Relaxed structures from a DFT study of these cases:
- MoCl5 adsorbed on a full inhibitor layer of butyl(dimethylamino)dimethylsilane (bound by SiMe2(nBu)(NMe2) + H* → SiC6H15* + C2H7N; 2.7 per nm²) on amorphous Al2O3 with 7.2 OH per nm²
- the reaction O-[C6H15Si]* + MoCl5 → O-MoCl4* + [C6H15Si]Cl at a full inhibitor layer of butyl(dimethylamino)dimethylsilane (bound by SiMe2(nBu)(NMe2) + H* → SiC6H15* + C2H7N; 2.7 per nm²) on amorphous Al2O3 with 7.2 OH per nm²
- the reaction O-H* + MoCl5 → O-MoCl4* + HCl at a full inhibitor layer of butyl(dimethylamino)dimethylsilane (bound by SiMe2(nBu)(NMe2) + H* → SiC6H15* + C2H7N; 2.7 per nm²) on amorphous Al2O3 with 7.2 OH per nm²
- MoCl5 adsorbed on a full inhibitor layer of butyl(dimethylamino)dimethylsilane (bound by SiMe2(nBu)(NMe2) + H* → SiC6H15* + C2H7N; 2.7 per nm²), less one molecule per cell, on amorphous Al2O3 with 7.2 OH per nm²
- the reaction O-H* + MoCl5 → O-MoCl4* + HCl at a full inhibitor layer of butyl(dimethylamino)dimethylsilane (bound by SiMe2(nBu)(NMe2) + H* → SiC6H15* + C2H7N; 2.7 per nm²), less one molecule per cell, on amorphous Al2O3 with 7.2 OH per nm²
- the reaction MoCl5 → MoCl4* + Cl* at a full inhibitor layer of butyl(dimethylamino)dimethylsilane (bound by SiMe2(nBu)(NMe2) + H* → SiC6H15* + C2H7N; 2.7 per nm²), less one molecule per cell, on amorphous Al2O3 with 7.2 OH per nm²
- the reaction O-[C6H15Si]* + MoCl5 → O-MoCl4* + [C6H15Si]Cl at a full inhibitor layer of butyl(dimethylamino)dimethylsilane (bound by SiMe2(nBu)(NMe2) + H* → SiC6H15* + C2H7N; 2.7 per nm²), less one molecule per cell, on amorphous Al2O3 with 7.2 OH per nm²

They can include metastable forms and reference structures, such as a clean host or a free molecule. Learned potentials proposed many of the starting structures, and made any amorphous part.

A slab (Al36C12Cl5H42MoO61Si2, net moment 1 μB), relaxed in r2SCAN+rVV10 with the first 52 atoms held:
159
Lattice="10.3634 0 0 -0.0736 10.699 0 0 0 32.5" pbc="T T F"
H 0.559 4.656 6
H 9.607 0.713 6.199
H 5.632 10.403 6.731
O 0.467 5.129 6.829
O 9.748 10.666 6.761
H 9.216 6.821 7.071
O 5.081 10.394 7.52
H 5.85 3.325 7.611
H 1.074 0.032 7.696
O 8.667 6.339 7.703
O 9.895 2.857 7.856
O 7.309 9.059 7.923
O 7.394 1.112 8.008
O 5.21 2.731 8.013
O 2.407 3.369 8.13
Al 9.449 4.684 8.081
Al 1.776 5.05 8.104
O 2.843 6.349 8.106
Al 8.641 10.293 8.097
O 1.708 0.529 8.281
Al 1.059 2.227 8.485
Al 5.694 1.061 8.626
O 7.882 4.029 8.639
O 9.609 8.793 8.656
Al 8.473 2.212 8.85
Al 5.698 9.097 8.78
Al 8.071 7.672 8.858
O 3.776 9.044 9.201
Al 3.864 3.176 9.336
O 0.419 4.942 9.326
O 9.387 0.712 9.424
Al 3.141 7.388 9.432
O 4.031 1.361 9.509
O 6.329 7.542 9.528
Al 2.936 10.63 9.5
O 5.972 10.427 9.972
Al 6.879 4.149 10.114
O 0.801 2.328 10.245
O 5.134 4.168 10.174
Al 10.305 8.272 10.16
O 1.593 7.613 10.329
O 9.011 7.104 10.36
O 7.605 2.534 10.503
O 2.728 4.054 10.619
Al 0.226 0.58 10.739
O 4.096 6.629 10.674
Al 0.954 4.024 10.781
O 1.936 10.629 10.955
O 7.274 5.504 11.122
Al 5.875 6.843 11.183
O 9.971 9.604 11.252
Al 4.009 4.947 11.604
Al 5.893 10.127 11.641
Al 8.89 5.928 11.697
O 10.051 4.542 11.952
Al 8.02 1.821 12.089
Al 1.995 7.274 12.084
O 9.746 1.322 12.22
O 6.384 8.454 12.184
O 4.394 10.528 12.498
O 6.896 0.555 12.577
O 2.466 5.65 12.558
O 5.235 5.97 12.616
O 0.27 7.433 12.667
Al 2.555 10.386 12.699
O 4.519 3.564 12.76
Al 10.092 9.134 12.898
O 2.733 8.532 13.075
O 7.637 3.128 13.181
O 2.305 1.42 13.315
O 8.611 5.932 13.508
O 0.878 10.219 13.545
Al 0.405 1.203 13.723
Al 3.49 2.583 13.811
Al 6.011 3.325 13.782
Al 9.666 4.348 13.812
Al 7.074 8.511 13.858
Al 5.338 0.233 14.046
O 8.825 8.616 13.981
Al 2.259 5.362 14.305
Al 5.126 6.143 14.32
O 0.295 2.909 14.356
Al 9.971 7.042 14.435
O 5.064 1.909 14.491
O 0.536 5.505 14.531
H 1.265 3.257 14.653
O 2.592 3.73 14.747
O 6.505 7.141 14.773
O 6.632 9.996 14.784
O 6.035 4.711 14.906
O 3.492 6.562 14.852
O 3.849 10.01 14.891
O 9.423 0.914 14.959
Al 2.83 8.323 14.964
Al 7.624 5.605 15.072
O 0.992 8.01 15.21
O 8.65 4.134 15.352
Al 8.033 10.696 15.671
H 3.789 10.198 15.841
Al 9.216 2.526 15.895
O 8.817 6.758 15.924
H 0.915 8.055 16.184
O 7.631 1.587 16.382
H 8.433 8.522 16.555
H 9.3 6.468 16.717
O 3.008 8.483 16.712
O 8.471 9.45 16.867
H 3.753 4.108 17.004
H 5.766 9.957 17.041
H 1.59 4.983 17.085
H 7.109 1.743 17.177
H 5.927 7.032 17.157
O 10.226 2.625 17.264
H 4.451 6.073 17.416
H 2.958 2.655 17.524
Cl 0.696 10.547 17.74
H 4.484 0.157 17.764
C 3.177 3.687 17.834
C 5.077 6.87 17.825
C 5.074 9.989 17.885
H 5.947 3.719 17.979
C 1.873 4.491 18.025
Si 4.035 8.423 17.974
Cl 0.218 7.441 18.265
H 5.405 2.085 18.42
H 8.812 5.054 18.454
Si 0.391 3.462 18.565
H 2.052 5.306 18.736
C 5.467 3.122 18.763
H 5.47 6.529 18.783
Mo 9.403 9.459 18.828
H 5.665 10.164 18.785
C 4.076 3.667 19.068
C 9.314 4.462 19.224
Cl 8.217 0.63 19.341
Cl 7.684 8.069 19.406
H 4.167 4.689 19.451
H 6.113 3.139 19.643
H 8.574 3.766 19.632
C 3.192 8.492 19.639
H 1.776 1.695 19.684
H 2.422 7.721 19.729
H 2.656 9.45 19.664
H 3.617 3.081 19.869
C 0.959 2.363 19.966
H 9.602 5.148 20.022
H 0.147 1.752 20.361
H 5.057 9.002 20.648
H 1.32 2.996 20.783
C 4.156 8.4 20.829
H 4.505 7.366 20.926
Cl 0.018 9.503 20.864
H 2.698 -0.001 21.444
H 4.321 0.199 22.113
C 3.539 8.851 22.155
C 3.305 10.355 22.226
H 2.593 8.319 22.306
H 4.197 8.552 22.977
H 2.866 10.646 23.182

A slab (Al36C12H42O61Si2), relaxed in r2SCAN+rVV10 with the first 52 atoms held:
153
Lattice="10.3634 0 0 -0.0736 10.699 0 0 0 30" pbc="T T F"
H 0.559 4.656 6
H 9.607 0.713 6.199
H 5.632 10.403 6.731
O 0.467 5.129 6.829
O 9.748 10.666 6.761
H 9.216 6.821 7.071
O 5.081 10.394 7.52
H 5.85 3.325 7.611
H 1.074 0.032 7.696
O 8.667 6.339 7.703
O 9.895 2.857 7.856
O 7.309 9.059 7.923
O 7.394 1.112 8.008
O 5.21 2.731 8.013
O 2.407 3.369 8.13
Al 9.449 4.684 8.081
Al 1.776 5.05 8.104
O 2.843 6.349 8.106
Al 8.641 10.293 8.097
O 1.708 0.529 8.281
Al 1.059 2.227 8.485
Al 5.694 1.061 8.626
O 7.882 4.029 8.639
O 9.609 8.793 8.656
Al 8.473 2.212 8.85
Al 5.698 9.097 8.78
Al 8.071 7.672 8.858
O 3.776 9.044 9.201
Al 3.864 3.176 9.336
O 0.419 4.942 9.326
O 9.387 0.712 9.424
Al 3.141 7.388 9.432
O 4.031 1.361 9.509
O 6.329 7.542 9.528
Al 2.936 10.63 9.5
O 5.972 10.427 9.972
Al 6.879 4.149 10.114
O 0.801 2.328 10.245
O 5.134 4.168 10.174
Al 10.305 8.272 10.16
O 1.593 7.613 10.329
O 9.011 7.104 10.36
O 7.605 2.534 10.503
O 2.728 4.054 10.619
Al 0.226 0.58 10.739
O 4.096 6.629 10.674
Al 0.954 4.024 10.781
O 1.936 10.629 10.955
O 7.274 5.504 11.122
Al 5.875 6.843 11.183
O 9.971 9.604 11.252
Al 4.009 4.947 11.604
Al 5.887 10.118 11.639
Al 8.895 5.933 11.696
O 10.053 4.544 11.952
Al 8.012 1.82 12.09
Al 1.986 7.266 12.078
O 9.738 1.328 12.208
O 6.374 8.448 12.199
O 4.388 10.529 12.486
O 6.876 0.563 12.577
O 2.476 5.652 12.569
O 5.232 5.976 12.626
O 0.256 7.404 12.641
Al 2.554 10.396 12.697
O 4.518 3.56 12.751
Al 10.095 9.113 12.898
O 2.71 8.534 13.067
O 7.632 3.135 13.177
O 2.302 1.425 13.324
O 8.602 5.91 13.51
O 0.865 10.226 13.54
Al 0.381 1.203 13.715
Al 3.491 2.587 13.814
Al 6.004 3.327 13.773
Al 9.664 4.343 13.806
Al 7.063 8.506 13.884
Al 5.361 0.239 14.025
O 8.814 8.566 13.951
O 0.308 2.916 14.327
Al 2.263 5.369 14.313
Al 5.115 6.153 14.33
Al 9.936 7.032 14.427
O 5.066 1.91 14.488
O 0.538 5.509 14.537
H 1.241 3.252 14.641
O 2.639 3.754 14.774
O 6.504 7.13 14.815
O 6.628 9.994 14.785
O 9.373 0.939 14.916
O 6.02 4.708 14.911
O 3.481 6.595 14.882
Al 2.796 8.348 14.947
O 3.864 10 14.866
Al 7.616 5.592 15.069
O 0.93 8.042 15.159
O 8.644 4.115 15.355
Al 8.049 10.652 15.706
H 3.779 10.207 15.808
Al 9.154 2.491 15.889
O 8.854 6.675 15.963
H 0.721 8.467 16.004
O 7.605 1.562 16.399
H 9.384 6.166 16.591
O 2.848 8.627 16.686
H 8.484 8.586 16.766
O 8.639 9.53 16.845
H 2.766 2.971 16.931
H 6.992 1.751 17.113
O 10.188 2.529 17.237
H 5.123 3.428 17.276
H 5.847 9.278 17.268
H 1.001 5.424 17.447
H 4.961 0.036 17.568
H 4.779 6.518 17.827
H 2.653 1.534 17.933
C 2.592 2.632 17.959
C 5.137 9.741 17.959
Si 3.599 8.675 18.122
H 5.263 1.921 18.173
C 5.095 3 18.286
Si 0.822 3.111 18.372
C 0.647 4.985 18.388
H 9.952 5.239 18.521
C 4.124 6.945 18.594
H 7.193 3.457 18.711
H 3.243 6.304 18.659
H 1.81 10.156 18.787
C 3.693 3.195 18.862
H 5.658 9.895 18.907
H 3.54 4.269 19.018
C 6.198 3.608 19.145
H 1.19 5.467 19.204
H 6.047 4.684 19.261
C 2.407 9.434 19.359
H 4.648 6.898 19.551
H 1.688 8.67 19.677
H 3.643 2.736 19.857
H 0.352 1.346 20.03
C 0.336 2.438 20.043
H 6.209 3.166 20.144
H 3.734 0.257 20.23
H 9.687 2.751 20.316
C 3.018 10.138 20.576
H 1.014 2.775 20.831
H 4.698 8.832 20.951
H 2.224 10.608 21.168
H 2.691 7.386 21.31
C 3.835 9.23 21.496
C 3.032 8.076 22.084
H 4.247 9.834 22.31
H 2.147 8.447 22.609
H 3.627 7.502 22.796

A slab (Al36C12Cl5H42MoO61Si2, net moment 1 μB), relaxed in r2SCAN+rVV10 with the first 52 atoms held:
159
Lattice="10.3634 0 0 -0.0736 10.699 0 0 0 32.5" pbc="T T F"
H 0.559 4.656 6
H 9.607 0.713 6.199
H 5.632 10.403 6.731
O 0.467 5.129 6.829
O 9.748 10.666 6.761
H 9.216 6.821 7.071
O 5.081 10.394 7.52
H 5.85 3.325 7.611
H 1.074 0.032 7.696
O 8.667 6.339 7.703
O 9.895 2.857 7.856
O 7.309 9.059 7.923
O 7.394 1.112 8.008
O 5.21 2.731 8.013
O 2.407 3.369 8.13
Al 9.449 4.684 8.081
Al 1.776 5.05 8.104
O 2.843 6.349 8.106
Al 8.641 10.293 8.097
O 1.708 0.529 8.281
Al 1.059 2.227 8.485
Al 5.694 1.061 8.626
O 7.882 4.029 8.639
O 9.609 8.793 8.656
Al 8.473 2.212 8.85
Al 5.698 9.097 8.78
Al 8.071 7.672 8.858
O 3.776 9.044 9.201
Al 3.864 3.176 9.336
O 0.419 4.942 9.326
O 9.387 0.712 9.424
Al 3.141 7.388 9.432
O 4.031 1.361 9.509
O 6.329 7.542 9.528
Al 2.936 10.63 9.5
O 5.972 10.427 9.972
Al 6.879 4.149 10.114
O 0.801 2.328 10.245
O 5.134 4.168 10.174
Al 10.305 8.272 10.16
O 1.593 7.613 10.329
O 9.011 7.104 10.36
O 7.605 2.534 10.503
O 2.728 4.054 10.619
Al 0.226 0.58 10.739
O 4.096 6.629 10.674
Al 0.954 4.024 10.781
O 1.936 10.629 10.955
O 7.274 5.504 11.122
Al 5.875 6.843 11.183
O 9.971 9.604 11.252
Al 4.009 4.947 11.604
Al 5.917 10.119 11.637
Al 8.889 5.931 11.707
O 10.034 4.526 11.945
Al 8.046 1.827 12.084
Al 1.999 7.27 12.071
O 9.757 1.31 12.233
O 6.404 8.447 12.193
O 4.412 10.531 12.472
O 6.893 0.581 12.582
O 2.472 5.654 12.561
O 5.224 5.988 12.621
O 0.271 7.431 12.641
O 4.548 3.545 12.727
Al 2.576 10.389 12.69
Al 10.106 9.128 12.903
O 2.75 8.531 13.046
O 7.722 3.134 13.213
O 2.314 1.424 13.323
O 8.602 5.958 13.506
O 0.902 10.213 13.539
Al 0.426 1.193 13.73
Al 6.046 3.332 13.75
Al 3.509 2.595 13.799
Al 9.53 4.344 13.815
Al 7.083 8.444 13.872
Al 5.38 0.24 14.006
O 8.834 8.637 14.008
Al 2.24 5.364 14.301
Al 5.137 6.134 14.33
O 0.234 2.897 14.388
Al 9.944 6.988 14.372
O 5.091 1.908 14.476
O 0.512 5.464 14.521
H 1.183 3.267 14.645
O 2.593 3.734 14.722
O 3.87 10.009 14.838
O 6.646 9.963 14.767
O 6.006 4.68 14.866
O 3.488 6.576 14.877
O 6.49 7.138 14.859
Al 2.83 8.33 14.92
O 9.479 0.848 15.004
O 0.99 7.984 15.119
O 8.637 4.143 15.437
Al 7.505 5.585 15.489
Al 8.047 10.642 15.632
H 3.727 10.248 15.765
Al 9.205 2.501 15.886
O 8.933 6.81 15.957
H 0.881 8.185 16.061
O 7.597 1.543 16.278
H 8.711 8.496 16.516
H 9.458 6.359 16.632
O 2.855 8.657 16.68
H 6.884 1.81 16.866
O 8.526 9.39 16.925
H 3.798 4.056 16.985
H 1.544 4.78 17.076
H 5.993 8.667 17.118
H 5.364 10.319 17.085
H 2.955 2.544 17.187
O 10.112 2.465 17.34
Cl 6.669 5.57 17.577
C 3.179 3.494 17.694
C 5.408 9.4 17.675
H 5.883 3.129 17.871
C 1.883 4.259 17.985
H 5.109 1.536 18.126
H 3.954 6.316 18.135
Si 3.696 8.761 18.066
Cl 0.331 7.991 18.297
H 9.281 5.344 18.537
H 2.775 0.217 18.561
C 5.319 2.511 18.577
Si 0.381 3.309 18.578
H 5.917 9.656 18.602
H 2.09 5.05 18.713
C 4.022 3.223 18.932
C 3.798 7.091 18.887
Mo 8.863 9.159 18.963
Cl 8.157 0.562 19.123
C 2.941 10.057 19.204
C 9.54 4.571 19.261
H 4.257 4.177 19.417
H 2.877 6.867 19.428
H 5.95 2.349 19.454
H 8.596 4.11 19.566
H 4.62 7.017 19.603
Cl 7.474 7.637 19.58
H 1.977 9.698 19.575
H 1.362 1.308 19.736
H 3.461 2.63 19.66
H 4.762 0.344 20.009
C 0.788 2.189 20.022
H 9.977 5.062 20.136
C 3.79 10.548 20.386
H 10.237 1.847 20.512
H 1.369 2.742 20.766
H 3.304 0.622 20.929
H 4.863 8.744 20.901
Cl 9.955 9.505 20.921
H 2.438 8.222 21.335
C 4.215 9.479 21.392
C 3.049 8.763 22.06
H 4.832 9.957 22.16
H 2.397 9.478 22.569
H 3.397 8.042 22.802

A slab (Al36C12Cl5H42MoO61Si2, net moment 1 μB), relaxed in r2SCAN+rVV10 with the first 52 atoms held:
159
Lattice="10.3634 0 0 -0.0736 10.699 0 0 0 32.5" pbc="T T F"
H 0.559 4.656 6
H 9.607 0.713 6.199
H 5.632 10.403 6.731
O 0.467 5.129 6.829
O 9.748 10.666 6.761
H 9.216 6.821 7.071
O 5.081 10.394 7.52
H 5.85 3.325 7.611
H 1.074 0.032 7.696
O 8.667 6.339 7.703
O 9.895 2.857 7.856
O 7.309 9.059 7.923
O 7.394 1.112 8.008
O 5.21 2.731 8.013
O 2.407 3.369 8.13
Al 9.449 4.684 8.081
Al 1.776 5.05 8.104
O 2.843 6.349 8.106
Al 8.641 10.293 8.097
O 1.708 0.529 8.281
Al 1.059 2.227 8.485
Al 5.694 1.061 8.626
O 7.882 4.029 8.639
O 9.609 8.793 8.656
Al 8.473 2.212 8.85
Al 5.698 9.097 8.78
Al 8.071 7.672 8.858
O 3.776 9.044 9.201
Al 3.864 3.176 9.336
O 0.419 4.942 9.326
O 9.387 0.712 9.424
Al 3.141 7.388 9.432
O 4.031 1.361 9.509
O 6.329 7.542 9.528
Al 2.936 10.63 9.5
O 5.972 10.427 9.972
Al 6.879 4.149 10.114
O 0.801 2.328 10.245
O 5.134 4.168 10.174
Al 10.305 8.272 10.16
O 1.593 7.613 10.329
O 9.011 7.104 10.36
O 7.605 2.534 10.503
O 2.728 4.054 10.619
Al 0.226 0.58 10.739
O 4.096 6.629 10.674
Al 0.954 4.024 10.781
O 1.936 10.629 10.955
O 7.274 5.504 11.122
Al 5.875 6.843 11.183
O 9.971 9.604 11.252
Al 4.009 4.947 11.604
Al 8.88 5.928 11.701
Al 5.96 10.145 11.672
O 10.025 4.526 11.937
Al 8.096 1.836 12.061
Al 1.963 7.281 12.085
O 9.812 1.353 12.204
O 6.37 8.414 12.17
O 2.441 5.652 12.536
O 4.418 10.513 12.526
O 7.079 0.513 12.557
O 5.23 5.966 12.624
O 4.573 3.538 12.739
O 0.232 7.494 12.715
Al 2.547 10.373 12.679
Al 10.033 9.186 12.923
O 2.745 8.519 13.063
O 7.747 3.143 13.197
O 2.331 1.428 13.297
O 8.629 6 13.494
O 0.892 10.222 13.53
Al 0.467 1.228 13.693
Al 3.516 2.597 13.792
Al 6.069 3.28 13.777
Al 9.512 4.317 13.801
Al 6.971 8.377 13.861
O 8.66 8.966 14.013
Al 5.13 0.15 14.156
Al 2.263 5.325 14.272
Al 5.15 6.052 14.335
O 0.276 2.906 14.386
Al 9.986 6.917 14.413
O 5.052 1.867 14.483
O 0.539 5.42 14.492
H 1.194 3.28 14.656
O 6.392 9.858 14.721
O 2.652 3.731 14.762
O 3.494 6.53 14.826
O 9.47 0.898 14.869
O 6.021 4.618 14.92
O 6.473 7.069 14.898
Al 2.815 8.258 14.927
O 3.633 10.03 14.953
Al 8.005 10.563 15.124
O 0.972 7.96 15.169
O 8.657 4.095 15.431
Al 7.507 5.531 15.619
Al 9.059 2.404 15.846
O 7.455 1.49 15.898
O 8.907 6.829 15.905
H 3.545 10.144 15.914
H 0.869 8.142 16.113
H 6.69 1.678 16.446
H 0.472 5.033 16.664
H 9.363 6.57 16.719
O 2.984 8.427 16.697
O 8.397 9.776 16.716
H 8.317 8.806 16.759
H 2.154 2.115 16.911
H 4.41 5.624 17.215
H 5.991 8.306 17.291
Cl 0.923 10.314 17.253
O 9.767 2.099 17.484
H 2.809 3.508 17.693
C 0.216 4.872 17.71
Cl 7.028 5.384 17.756
H 2.753 5.613 17.815
C 2.234 2.597 17.893
H 9.528 5.109 17.888
C 3.756 5.995 18.002
Si 3.691 7.855 18.056
C 5.399 8.61 18.158
H 5.323 9.703 18.164
H 3.798 1.153 18.318
Si 0.476 3.133 18.315
H 0.821 5.525 18.344
Mo 9.349 10.539 18.375
C 3.031 1.721 18.864
H 4.121 5.571 18.94
Cl 7.509 0.847 19.033
H 5.941 8.3 19.055
Cl 9.008 8.409 19.101
H 2.388 0.967 19.331
H 1.621 8.276 19.332
H 4.507 3.139 19.508
C 2.689 8.407 19.546
H 2.838 9.489 19.648
C 3.722 2.523 19.962
C 0.049 3.286 20.134
H 2.251 5.791 20.206
Cl 0.146 0.21 20.34
H 9.394 2.947 20.334
H 3.008 3.226 20.407
H 0.091 4.35 20.384
H 4.99 0.889 20.617
H 0.718 2.756 20.808
H 4.094 7.413 20.89
C 3.031 7.689 20.862
C 4.308 1.629 21.045
C 2.188 6.438 21.088
H 1.136 6.738 21.17
H 3.518 1.08 21.565
H 2.882 8.364 21.713
H 4.863 2.202 21.79
H 3.637 5.299 22.226
C 2.606 5.65 22.321
H 1.969 4.777 22.476
H 2.549 6.268 23.22

A slab (Al36C12H42O61Si2), relaxed in r2SCAN+rVV10 with the first 52 atoms held:
153
Lattice="10.3634 0 0 -0.0736 10.699 0 0 0 30" pbc="T T F"
H 0.559 4.656 6
H 9.607 0.713 6.199
H 5.632 10.403 6.731
O 0.467 5.129 6.829
O 9.748 10.666 6.761
H 9.216 6.821 7.071
O 5.081 10.394 7.52
H 5.85 3.325 7.611
H 1.074 0.032 7.696
O 8.667 6.339 7.703
O 9.895 2.857 7.856
O 7.309 9.059 7.923
O 7.394 1.112 8.008
O 5.21 2.731 8.013
O 2.407 3.369 8.13
Al 9.449 4.684 8.081
Al 1.776 5.05 8.104
O 2.843 6.349 8.106
Al 8.641 10.293 8.097
O 1.708 0.529 8.281
Al 1.059 2.227 8.485
Al 5.694 1.061 8.626
O 7.882 4.029 8.639
O 9.609 8.793 8.656
Al 8.473 2.212 8.85
Al 5.698 9.097 8.78
Al 8.071 7.672 8.858
O 3.776 9.044 9.201
Al 3.864 3.176 9.336
O 0.419 4.942 9.326
O 9.387 0.712 9.424
Al 3.141 7.388 9.432
O 4.031 1.361 9.509
O 6.329 7.542 9.528
Al 2.936 10.63 9.5
O 5.972 10.427 9.972
Al 6.879 4.149 10.114
O 0.801 2.328 10.245
O 5.134 4.168 10.174
Al 10.305 8.272 10.16
O 1.593 7.613 10.329
O 9.011 7.104 10.36
O 7.605 2.534 10.503
O 2.728 4.054 10.619
Al 0.226 0.58 10.739
O 4.096 6.629 10.674
Al 0.954 4.024 10.781
O 1.936 10.629 10.955
O 7.274 5.504 11.122
Al 5.875 6.843 11.183
O 9.971 9.604 11.252
Al 4.009 4.947 11.604
Al 5.888 10.117 11.639
Al 8.893 5.932 11.695
O 10.055 4.547 11.953
Al 8.01 1.819 12.09
Al 1.991 7.266 12.081
O 9.738 1.331 12.207
O 6.378 8.448 12.196
O 4.39 10.531 12.485
O 6.88 0.556 12.578
O 2.477 5.649 12.574
O 5.234 5.975 12.624
O 0.265 7.414 12.65
Al 2.557 10.399 12.698
O 4.504 3.567 12.763
Al 10.099 9.12 12.898
O 2.719 8.534 13.067
O 7.618 3.13 13.172
O 2.301 1.432 13.321
O 8.61 5.921 13.506
O 0.871 10.23 13.538
Al 0.386 1.209 13.71
Al 3.485 2.591 13.833
Al 5.997 3.33 13.775
Al 9.68 4.356 13.806
Al 7.069 8.509 13.879
Al 5.363 0.242 14.026
O 8.822 8.579 13.961
O 0.309 2.92 14.332
Al 2.272 5.362 14.32
Al 5.121 6.151 14.328
Al 9.947 7.043 14.432
O 5.064 1.912 14.492
O 0.546 5.518 14.538
H 1.245 3.252 14.661
O 2.631 3.747 14.807
O 6.511 7.132 14.805
O 6.629 9.993 14.784
O 9.377 0.939 14.911
O 6.025 4.711 14.91
O 3.488 6.591 14.878
Al 2.811 8.345 14.945
O 3.859 10.015 14.864
Al 7.619 5.596 15.059
O 0.947 8.048 15.174
O 8.644 4.12 15.335
Al 8.056 10.648 15.698
H 3.778 10.221 15.808
Al 9.149 2.498 15.871
O 8.86 6.676 15.961
H 0.747 8.453 16.029
O 7.602 1.558 16.389
H 9.393 6.16 16.581
O 2.905 8.603 16.685
H 8.474 8.596 16.785
O 8.612 9.543 16.871
H 1.113 5.245 17.132
H 7.054 1.692 17.165
O 10.146 2.574 17.238
H 5.81 9.766 17.286
H 5.513 6.998 17.442
H 3.003 2.738 17.475
H 4.632 0.253 17.737
H 2.178 1.261 17.94
C 5.024 9.998 18.009
H 4.103 6.128 18.065
Si 3.759 8.6 18.062
C 0.899 5.012 18.18
C 4.735 7.006 18.214
C 2.414 2.279 18.281
Si 0.748 3.148 18.402
H 10.323 5.503 18.463
H 1.685 5.469 18.786
H 5.511 10.142 18.977
H 5.234 6.91 19.182
H 4.198 4.109 19.277
H 1.645 8.365 19.305
H 4.123 1.588 19.429
H 2.299 9.978 19.385
C 2.575 8.919 19.48
C 3.233 2.213 19.574
C 10.342 2.77 20.063
H 9.361 3.246 20.148
C 3.687 3.575 20.086
H 10.193 1.691 20.17
H 2.811 4.181 20.345
H 2.649 1.715 20.357
H 3.391 6.525 20.574
H 0.584 3.112 20.905
C 3.096 8.636 20.894
H 4.159 8.902 20.976
H 5.497 2.89 21.061
C 4.603 3.474 21.297
H 1.848 6.937 21.286
C 2.917 7.18 21.312
H 4.928 4.457 21.642
H 2.579 9.269 21.624
H 4.1 2.978 22.13
C 3.48 6.889 22.696
H 4.558 7.07 22.724
H 3.309 5.852 22.992
H 3.019 7.532 23.449
